Relaxed structures: GaAs0.375Sb0.625/In0.25Al0.25Ga0.5As0.4375Sb0.5625 on InP(001)

Each layer is strained to the substrate's lattice, and an alloy is one quasirandom cell.

Bulk In0.25Al0.25Ga0.5As0.4375Sb0.5625, strained in its (001) plane (4 Al, 7 As, 8 Ga, 4 In and 9 Sb atoms), relaxed in r2SCAN+rVV10:
32
Lattice="8.3226 0 0 0 8.3226 0 0 0 12.301" pbc="T T T"
Al 8.288 4.064 0.623
Al 8.188 0.062 0.746
Ga 4.192 4.226 0.749
In 4.284 8.265 0.887
Sb 2.047 4.208 2.256
Sb 6.278 4.24 2.283
Sb 1.952 8.285 2.365
As 6.389 8.255 2.4
In 6.261 2.035 3.943
Ga 6.362 6.304 3.86
Al 1.935 6.22 3.973
In 2.093 2.115 4.089
As 8.253 6.243 5.424
Sb 4.216 6.254 5.386
As 4.235 2.071 5.591
As 8.277 2.092 5.592
Ga 8.213 4.199 6.865
Al 8.21 8.3 6.855
Ga 4.286 0.053 6.972
Ga 4.299 4.108 6.953
Sb 2.058 4.204 8.341
Sb 2.061 8.268 8.337
As 6.288 0.016 8.414
As 6.295 4.145 8.405
Ga 6.272 6.233 9.754
Ga 6.314 2.087 9.857
Ga 2.064 6.245 9.927
In 1.943 2.062 10.078
Sb 4.212 6.199 11.363
Sb 8.277 6.256 11.445
Sb 4.281 2.136 11.52
As 8.128 2.035 11.562

A superlattice of the two layers (7 Al, 22 As, 34 Ga, 7 In and 26 Sb atoms), relaxed in r2SCAN:
96
Lattice="8.3226 0 0 0 8.3226 0 0 0 36.3997" pbc="T T T"
Ga 4.059 0.061 0.82
Ga 4.091 4.103 0.801
Ga 0.093 4.192 0.813
Ga 0.113 8.3 0.802
As 2.09 0.006 2.29
Sb 6.242 0.005 2.272
As 2.101 4.158 2.267
Sb 6.241 4.16 2.291
Ga 2.079 2.085 3.703
Ga 2.151 6.238 3.654
Ga 6.146 6.248 3.817
Ga 6.26 2.077 3.855
As 4.14 2.081 5.149
As 0.034 2.082 5.178
Sb 0.024 6.241 5.228
As 4.115 6.242 5.171
Ga 4.144 0.008 6.541
Ga 4.146 4.154 6.543
Ga 0.015 0.124 6.666
Ga 0.013 4.037 6.668
Sb 2.121 0.043 8.186
Sb 6.202 0.038 8.187
Sb 2.119 4.118 8.189
Sb 6.204 4.123 8.19
Ga 2.084 6.244 9.684
Ga 6.242 6.242 9.736
Ga 2.194 2.078 9.809
Ga 6.121 2.08 9.845
Sb 0.026 2.073 11.289
As 4.125 2.081 11.307
Sb 0.036 6.247 11.297
Sb 4.129 6.239 11.292
Ga 4.078 0.104 12.774
Ga 4.067 4.054 12.782
Ga 0.102 0.008 12.89
Ga 0.114 4.15 12.863
As 2.131 0.036 14.295
Sb 6.208 0.038 14.315
As 2.11 4.122 14.302
Sb 6.231 4.116 14.279
Ga 2.167 6.246 15.634
Ga 2.092 2.072 15.766
Ga 6.134 6.221 15.786
Ga 6.237 2.097 15.923
As 4.114 6.177 17.15
As 0.031 2.041 17.242
As 4.129 2.15 17.226
Sb 0.028 6.258 17.192
Al 0.048 4.052 18.638
Ga 4.112 4.194 18.61
In 4.202 8.294 18.727
Al 8.269 0.085 18.753
Sb 6.236 4.214 20.144
Sb 2.083 4.213 20.282
As 6.336 8.276 20.256
Sb 1.989 8.284 20.386
Ga 6.336 6.304 21.73
In 6.237 2.032 21.857
Al 1.953 6.222 21.973
In 2.107 2.115 22.091
As 8.22 6.244 23.345
Sb 4.241 6.255 23.35
As 8.25 2.09 23.529
As 4.254 2.071 23.568
Ga 8.199 4.201 24.81
Al 8.195 8.296 24.799
Ga 4.292 0.05 24.943
Ga 4.307 4.112 24.922
Sb 2.05 4.207 26.301
Sb 2.05 8.266 26.297
As 6.292 0.016 26.378
As 6.297 4.146 26.371
Ga 6.271 6.235 27.714
Ga 6.317 2.087 27.82
Ga 2.06 6.246 27.906
In 1.942 2.063 28.052
Sb 4.224 6.201 29.337
Sb 8.256 6.259 29.415
As 8.116 2.037 29.536
Sb 4.295 2.133 29.496
Al 8.252 4.068 30.897
Al 8.155 0.062 31.022
Ga 4.228 4.226 31.03
In 4.32 8.264 31.176
Sb 2.042 4.216 32.463
Sb 6.289 4.242 32.633
Sb 1.946 8.284 32.576
As 6.401 8.254 32.748
Al 1.937 6.221 34.167
Ga 6.394 6.307 34.249
In 6.278 2.033 34.319
In 2.067 2.121 34.269
As 0.054 6.239 35.75
Sb 4.136 6.256 35.652
As 4.137 2.071 35.837
As 0.045 2.09 35.908
